Relaxed structures from a DFT study of OH adsorbed on Si-terminated NbSi2(10-12)

They can include metastable forms and reference structures, such as a clean host or a free molecule. Learned potentials proposed many of the starting structures, and made any amorphous part.

A slab (HNb27OSi60), relaxed in rev-vdW-DF2 with the first 45 atoms held:
89
Lattice="14.3393 0 0 -4.658 10.7008 0 0 0 22.5" pbc="T T F"
Si 10.837 1.617 6
Si 6.56 2.243 6.037
Si -0.275 5.184 6
Si 9.787 5.81 6.037
Si 2.952 8.751 6
Si -1.325 9.377 6.037
Si 13.782 0.504 6.487
Si 2.67 4.071 6.487
Si 5.897 7.638 6.487
Nb 8.364 0.541 6.881
Si 4.105 1.081 6.863
Nb 11.592 4.108 6.881
Si 7.332 4.648 6.863
Nb 0.479 7.674 6.881
Si 10.559 8.215 6.863
Nb 0.284 2.986 7.313
Nb 3.511 6.553 7.313
Nb 6.738 10.12 7.313
Nb 1.702 0.082 7.744
Nb 4.929 3.648 7.744
Nb 8.156 7.215 7.744
Si 9.119 3.031 7.763
Si -1.993 6.598 7.763
Si 1.234 10.165 7.763
Si 12.238 1.901 8.138
Si 1.126 5.468 8.138
Si 4.353 9.035 8.138
Si 6.803 2.023 8.588
Si 2.526 2.649 8.626
Si 10.03 5.59 8.588
Si 5.753 6.216 8.626
Si -1.082 9.157 8.588
Si 8.981 9.783 8.626
Si 9.748 0.911 9.076
Si -1.364 4.478 9.076
Si 1.863 8.045 9.076
Nb 4.331 0.947 9.47
Si 0.071 1.487 9.451
Nb 7.558 4.514 9.47
Si 3.298 5.054 9.451
Nb 10.785 8.081 9.47
Si 6.525 8.621 9.451
Nb 10.589 3.393 9.901
Nb -0.523 6.96 9.901
Nb 2.704 10.526 9.901
Nb 12.005 0.496 10.316
Si 5.08 3.421 10.321
Nb 0.891 4.059 10.308
Si 8.306 6.996 10.318
Nb 4.12 7.624 10.313
Si -2.801 10.559 10.319
Si 8.223 2.291 10.71
Si 11.441 5.876 10.716
Si 0.332 9.439 10.713
Si 12.834 3.065 11.17
Si 5.966 6.004 11.24
Si 1.723 6.628 11.178
Si 4.952 10.199 11.194
Si 2.727 2.43 11.254
Si 9.179 9.572 11.256
Si 5.702 1.326 11.713
Si 8.945 4.896 11.694
Si -2.18 8.463 11.699
Nb 0.312 1.382 12.03
Nb 3.542 4.945 12.035
Nb 6.767 8.516 12.033
Si 10.461 1.908 12.212
Si -0.68 5.461 12.187
Si 2.569 9.018 12.212
Nb 3.35 0.202 12.408
Nb 6.565 3.788 12.416
Nb 9.799 7.346 12.399
Nb 7.956 0.842 12.853
Si 1.15 3.794 12.94
Nb 11.195 4.451 12.896
Nb 0.069 8 12.859
Si 12.277 0.217 12.958
Si 4.397 7.326 12.956
Si 4.201 2.636 13.208
Si 7.401 6.229 13.219
Si -3.678 9.767 13.205
Si 8.799 3.191 13.549
Si 12.865 2.615 13.559
Si 1.696 6.157 13.576
Si -2.215 6.901 13.609
Si 4.872 9.665 13.583
Si 1.022 10.413 13.597
O 9.847 3.98 14.7
H 9.463 4.749 15.165

A slab (HNb27OSi60), relaxed in rev-vdW-DF2 with the first 45 atoms held:
89
Lattice="14.3393 0 0 -4.658 10.7008 0 0 0 22.5" pbc="T T F"
Si 10.837 1.617 6
Si 6.56 2.243 6.037
Si -0.275 5.184 6
Si 9.787 5.81 6.037
Si 2.952 8.751 6
Si -1.325 9.377 6.037
Si 13.782 0.504 6.487
Si 2.67 4.071 6.487
Si 5.897 7.638 6.487
Nb 8.364 0.541 6.881
Si 4.105 1.081 6.863
Nb 11.592 4.108 6.881
Si 7.332 4.648 6.863
Nb 0.479 7.674 6.881
Si 10.559 8.215 6.863
Nb 0.284 2.986 7.313
Nb 3.511 6.553 7.313
Nb 6.738 10.12 7.313
Nb 1.702 0.082 7.744
Nb 4.929 3.648 7.744
Nb 8.156 7.215 7.744
Si 9.119 3.031 7.763
Si -1.993 6.598 7.763
Si 1.234 10.165 7.763
Si 12.238 1.901 8.138
Si 1.126 5.468 8.138
Si 4.353 9.035 8.138
Si 6.803 2.023 8.588
Si 2.526 2.649 8.626
Si 10.03 5.59 8.588
Si 5.753 6.216 8.626
Si -1.082 9.157 8.588
Si 8.981 9.783 8.626
Si 9.748 0.911 9.076
Si -1.364 4.478 9.076
Si 1.863 8.045 9.076
Nb 4.331 0.947 9.47
Si 0.071 1.487 9.451
Nb 7.558 4.514 9.47
Si 3.298 5.054 9.451
Nb 10.785 8.081 9.47
Si 6.525 8.621 9.451
Nb 10.589 3.393 9.901
Nb -0.523 6.96 9.901
Nb 2.704 10.526 9.901
Nb 12.003 0.491 10.309
Si 5.08 3.427 10.318
Nb 0.891 4.058 10.312
Si 8.312 6.991 10.319
Nb 4.12 7.631 10.319
Si -2.806 10.553 10.321
Si 8.213 2.309 10.716
Si 11.443 5.872 10.713
Si 0.334 9.425 10.708
Si 2.734 2.436 11.23
Si 12.835 3.062 11.179
Si 1.726 6.634 11.194
Si 4.95 10.206 11.173
Si 5.955 6.002 11.252
Si 9.181 9.563 11.253
Si 5.717 1.329 11.713
Si 8.932 4.895 11.701
Si -2.184 8.46 11.716
Nb 0.313 1.376 12.034
Nb 3.537 4.946 12.034
Nb 6.767 8.515 12.031
Si 10.435 1.895 12.184
Si -0.659 5.449 12.209
Si 2.576 9.032 12.186
Nb 3.331 0.221 12.415
Nb 6.572 3.779 12.399
Nb 9.803 7.336 12.408
Si 12.262 0.221 12.941
Nb 7.973 0.876 12.899
Nb 11.182 4.432 12.858
Nb 0.072 7.976 12.855
Si 1.17 3.75 12.956
Si 4.4 7.335 12.959
Si 4.152 2.661 13.214
Si 7.43 6.2 13.205
Si -3.687 9.77 13.21
Si 12.803 2.583 13.575
Si 8.897 3.324 13.604
Si 1.628 6.081 13.582
Si -2.205 6.843 13.596
Si 4.954 9.715 13.554
Si 0.909 10.312 13.55
O 6.59 0.452 14.687
H 2.311 10.632 15.419

A slab (HNb27OSi60), relaxed in rev-vdW-DF2 with the first 45 atoms held:
89
Lattice="14.3393 0 0 -4.658 10.7008 0 0 0 22.5" pbc="T T F"
Si 10.837 1.617 6
Si 6.56 2.243 6.037
Si -0.275 5.184 6
Si 9.787 5.81 6.037
Si 2.952 8.751 6
Si -1.325 9.377 6.037
Si 13.782 0.504 6.487
Si 2.67 4.071 6.487
Si 5.897 7.638 6.487
Nb 8.364 0.541 6.881
Si 4.105 1.081 6.863
Nb 11.592 4.108 6.881
Si 7.332 4.648 6.863
Nb 0.479 7.674 6.881
Si 10.559 8.215 6.863
Nb 0.284 2.986 7.313
Nb 3.511 6.553 7.313
Nb 6.738 10.12 7.313
Nb 1.702 0.082 7.744
Nb 4.929 3.648 7.744
Nb 8.156 7.215 7.744
Si 9.119 3.031 7.763
Si -1.993 6.598 7.763
Si 1.234 10.165 7.763
Si 12.238 1.901 8.138
Si 1.126 5.468 8.138
Si 4.353 9.035 8.138
Si 6.803 2.023 8.588
Si 2.526 2.649 8.626
Si 10.03 5.59 8.588
Si 5.753 6.216 8.626
Si -1.082 9.157 8.588
Si 8.981 9.783 8.626
Si 9.748 0.911 9.076
Si -1.364 4.478 9.076
Si 1.863 8.045 9.076
Nb 4.331 0.947 9.47
Si 0.071 1.487 9.451
Nb 7.558 4.514 9.47
Si 3.298 5.054 9.451
Nb 10.785 8.081 9.47
Si 6.525 8.621 9.451
Nb 10.589 3.393 9.901
Nb -0.523 6.96 9.901
Nb 2.704 10.526 9.901
Nb 12.006 0.49 10.312
Si 5.078 3.424 10.321
Nb 0.893 4.061 10.304
Si 8.319 6.99 10.341
Nb 4.127 7.629 10.345
Si -2.797 10.559 10.319
Si 8.231 2.3 10.705
Si 11.454 5.867 10.699
Si 0.336 9.44 10.713
Si 12.832 3.061 11.17
Si 6.018 5.992 11.156
Si 1.728 6.633 11.178
Si 9.213 9.584 11.232
Si 4.957 10.199 11.193
Si 2.724 2.434 11.251
Si 5.705 1.319 11.712
Si 8.941 4.872 11.679
Si -2.185 8.463 11.711
Nb 0.315 1.388 12.04
Nb 3.536 4.944 12.042
Nb 6.775 8.509 12.033
Si 10.464 1.901 12.222
Si -0.648 5.467 12.218
Si 2.548 9.062 12.185
Nb 3.348 0.206 12.406
Nb 6.589 3.745 12.4
Nb 9.82 7.352 12.425
Si 12.28 0.248 12.939
Nb 7.972 0.882 12.853
Si 1.16 3.834 12.934
Nb 11.185 4.473 12.864
Nb 0.081 8.025 12.871
Si 4.432 7.341 13.033
Si 4.19 2.618 13.211
Si -3.684 9.769 13.233
Si 6.452 6.051 13.514
Si 12.858 2.661 13.573
Si 8.935 3.277 13.607
Si 1.783 6.246 13.581
Si -2.191 6.874 13.603
Si 4.85 9.694 13.601
Si 1.027 10.434 13.609
O 7.924 7.327 13.693
H 7.975 7.814 14.539

A slab (HNb27OSi60), relaxed in rev-vdW-DF2 with the first 45 atoms held:
89
Lattice="14.3393 0 0 -4.658 10.7008 0 0 0 22.5" pbc="T T F"
Si 10.837 1.617 6
Si 6.56 2.243 6.037
Si -0.275 5.184 6
Si 9.787 5.81 6.037
Si 2.952 8.751 6
Si -1.325 9.377 6.037
Si 13.782 0.504 6.487
Si 2.67 4.071 6.487
Si 5.897 7.638 6.487
Nb 8.364 0.541 6.881
Si 4.105 1.081 6.863
Nb 11.592 4.108 6.881
Si 7.332 4.648 6.863
Nb 0.479 7.674 6.881
Si 10.559 8.215 6.863
Nb 0.284 2.986 7.313
Nb 3.511 6.553 7.313
Nb 6.738 10.12 7.313
Nb 1.702 0.082 7.744
Nb 4.929 3.648 7.744
Nb 8.156 7.215 7.744
Si 9.119 3.031 7.763
Si -1.993 6.598 7.763
Si 1.234 10.165 7.763
Si 12.238 1.901 8.138
Si 1.126 5.468 8.138
Si 4.353 9.035 8.138
Si 6.803 2.023 8.588
Si 2.526 2.649 8.626
Si 10.03 5.59 8.588
Si 5.753 6.216 8.626
Si -1.082 9.157 8.588
Si 8.981 9.783 8.626
Si 9.748 0.911 9.076
Si -1.364 4.478 9.076
Si 1.863 8.045 9.076
Nb 4.331 0.947 9.47
Si 0.071 1.487 9.451
Nb 7.558 4.514 9.47
Si 3.298 5.054 9.451
Nb 10.785 8.081 9.47
Si 6.525 8.621 9.451
Nb 10.589 3.393 9.901
Nb -0.523 6.96 9.901
Nb 2.704 10.526 9.901
Nb 12.012 0.494 10.335
Si 5.087 3.427 10.318
Nb 0.894 4.056 10.309
Si 8.302 6.995 10.316
Nb 4.118 7.627 10.302
Si -2.788 10.56 10.349
Si 8.22 2.303 10.708
Si 11.465 5.861 10.701
Si 0.349 9.424 10.693
Si 9.273 9.573 11.149
Si 2.767 2.46 11.224
Si 12.848 3.045 11.185
Si 5.951 6.005 11.247
Si 1.719 6.63 11.168
Si 4.95 10.191 11.171
Si 5.701 1.322 11.704
Si 8.936 4.882 11.708
Si -2.175 8.436 11.681
Nb 3.541 4.961 12.039
Nb 0.334 1.354 12.078
Nb 6.781 8.517 12.056
Si 10.416 1.938 12.181
Si -0.654 5.474 12.217
Si 2.574 9.039 12.216
Nb 3.351 0.236 12.449
Nb 6.577 3.773 12.397
Nb 9.802 7.291 12.393
Nb 7.961 0.895 12.868
Si 1.141 3.846 12.936
Nb 11.203 4.444 12.851
Si 4.405 7.419 12.932
Nb 0.07 8.047 12.864
Si 12.207 0.279 13.004
Si 4.242 2.655 13.221
Si 7.41 6.164 13.211
Si 9.324 9.488 13.536
Si 12.814 2.628 13.61
Si 8.914 3.303 13.616
Si 1.757 6.245 13.576
Si -2.181 6.84 13.604
Si 5.042 9.864 13.583
Si 1.033 10.446 13.611
O 1.621 0.427 13.675
H 1.704 0.955 14.488

A slab (HNb27OSi60), relaxed in rev-vdW-DF2 with the first 45 atoms held:
89
Lattice="14.3393 0 0 -4.658 10.7008 0 0 0 22.5" pbc="T T F"
Si 10.837 1.617 6
Si 6.56 2.243 6.037
Si -0.275 5.184 6
Si 9.787 5.81 6.037
Si 2.952 8.751 6
Si -1.325 9.377 6.037
Si 13.782 0.504 6.487
Si 2.67 4.071 6.487
Si 5.897 7.638 6.487
Nb 8.364 0.541 6.881
Si 4.105 1.081 6.863
Nb 11.592 4.108 6.881
Si 7.332 4.648 6.863
Nb 0.479 7.674 6.881
Si 10.559 8.215 6.863
Nb 0.284 2.986 7.313
Nb 3.511 6.553 7.313
Nb 6.738 10.12 7.313
Nb 1.702 0.082 7.744
Nb 4.929 3.648 7.744
Nb 8.156 7.215 7.744
Si 9.119 3.031 7.763
Si -1.993 6.598 7.763
Si 1.234 10.165 7.763
Si 12.238 1.901 8.138
Si 1.126 5.468 8.138
Si 4.353 9.035 8.138
Si 6.803 2.023 8.588
Si 2.526 2.649 8.626
Si 10.03 5.59 8.588
Si 5.753 6.216 8.626
Si -1.082 9.157 8.588
Si 8.981 9.783 8.626
Si 9.748 0.911 9.076
Si -1.364 4.478 9.076
Si 1.863 8.045 9.076
Nb 4.331 0.947 9.47
Si 0.071 1.487 9.451
Nb 7.558 4.514 9.47
Si 3.298 5.054 9.451
Nb 10.785 8.081 9.47
Si 6.525 8.621 9.451
Nb 10.589 3.393 9.901
Nb -0.523 6.96 9.901
Nb 2.704 10.526 9.901
Nb 12.006 0.493 10.306
Si 5.089 3.427 10.337
Nb 0.895 4.061 10.311
Si 8.328 6.999 10.323
Nb 4.126 7.629 10.305
Si -2.801 10.561 10.319
Si 8.222 2.303 10.706
Si 11.452 5.868 10.711
Si 0.335 9.439 10.707
Si 2.73 2.433 11.237
Si 12.84 3.073 11.181
Si 1.719 6.643 11.183
Si 4.943 10.204 11.173
Si 5.94 5.984 11.274
Si 9.185 9.564 11.251
Si 5.71 1.345 11.701
Si 8.922 4.874 11.739
Si -2.175 8.471 11.708
Nb 0.313 1.381 12.036
Nb 3.521 4.955 12.032
Nb 6.749 8.538 12.024
Si 10.492 1.882 12.181
Si -0.641 5.467 12.213
Si 2.567 9.037 12.215
Nb 3.357 0.214 12.4
Nb 9.829 7.335 12.415
Nb 6.59 3.763 12.457
Si 12.284 0.227 12.95
Nb 7.965 0.879 12.859
Nb 11.198 4.454 12.871
Si 4.347 7.37 12.935
Nb 0.081 8.026 12.865
Si 1.169 3.79 12.951
Si 4.154 2.644 13.216
Si 7.49 6.34 13.155
Si -3.695 9.77 13.214
Si 12.819 2.602 13.579
Si 9.001 3.183 13.581
Si 1.676 6.16 13.58
Si -2.183 6.864 13.593
Si 4.934 9.743 13.577
Si 1.031 10.44 13.599
O 6.767 5.244 14.305
H 7.332 4.949 15.045
